Relaxed crystal structures

CeIrSi (P213), relaxed in PBE:
{"group": "P2_13", "cell": {"a": 6.321}, "sites": [["Ce", "4a", 0.124, 0.124, 0.124], ["Ir", "4a", 0.4374, 0.4374, 0.4374], ["Si", "4a", 0.8333, 0.8333, 0.8333]]}
